Relaxed crystal structures

CsAgO (Cmcm), relaxed in PBEsol:
{"group": "Cmcm", "cell": {"a": 5.695, "b": 11.125, "c": 5.513}, "sites": [["Cs", "4c", 0, 0.2995, 0.25], ["Ag", "4a", 0, 0, 0], ["O", "4c", 0, 0.8653, 0.25]]}
